Relaxed crystal structures

Cd2(OH)3F (Imm2), relaxed in r2SCAN+D4:
{"group": "Imm2", "cell": {"a": 3.422, "b": 10.066, "c": 5.573}, "sites": [["Cd", "4d", 0, 0.3465, 0], ["O", "2a", 0, 0, 0.3882], ["O", "4d", 0, 0.2831, 0.6096], ["H", "2a", 0, 0, 0.2146], ["H", "4d", 0, 0.3634, 0.5108], ["F", "2b", 0, 0.5, 0.3142]]}

Cd(OH)2 (Fdd2), relaxed in r2SCAN+D4:
{"group": "Fdd2", "cell": {"a": 6.622, "b": 8.442, "c": 6.577}, "sites": [["Cd", "8a", 0, 0, 0], ["O", "16b", 0.9981, 0.2728, 0.0081], ["H", "16b", 0.9053, 0.3289, 0.0992]]}

CdF2 (I41/amd), relaxed in r2SCAN+D4:
{"group": "I4_1/amd", "origin": 2, "cell": {"a": 4.31, "c": 11.092}, "sites": [["Cd", "4a", 0, 0.75, 0.125], ["F", "8e", 0, 0.25, 0.0788]]}

Cd(OH)2 (Pmn21), relaxed in r2SCAN:
{"group": "Pmn2_1", "cell": {"a": 3.462, "b": 5.859, "c": 4.845}, "sites": [["Cd", "2a", 0, 0.2231, 0], ["O", "2a", 0, 0.5806, 0.2809], ["O", "2a", 0, 0.8827, 0.7909], ["H", "2a", 0, 0.4766, 0.4364], ["H", "2a", 0, 0.7757, 0.9434]]}

Cd(OH)F·H2O (Cm), relaxed in r2SCAN+D4:
{"group": "Cm", "cell": {"a": 6.022, "b": 3.666, "c": 6.336, "beta": 85.1}, "sites": [["Cd", "2a", 0, 0, 0], ["O", "2a", 0.6462, 0, 0.1229], ["H", "2a", 0.668, 0, 0.274], ["O", "2a", 0.866, 0, 0.4783], ["H", "4b", 0.8502, 0.2074, 0.5742], ["F", "2a", 0.3412, 0, 0.7972]]}

Cd(OH)F·2H2O (Cm), relaxed in r2SCAN+D4:
{"group": "Cm", "cell": {"a": 5.956, "b": 3.71, "c": 8.789, "beta": 106.66}, "sites": [["Cd", "2a", 0, 0, 0], ["O", "2a", 0.6926, 0, 0.0918], ["H", "2a", 0.7771, 0, 0.2049], ["O", "2a", 0.0617, 0, 0.3572], ["H", "4b", 0.0905, 0.2051, 0.4286], ["O", "2a", 0.6998, 0, 0.6153], ["H", "4b", 0.6939, 0.205, 0.6834], ["F", "2a", 0.2556, 0, 0.8473]]}
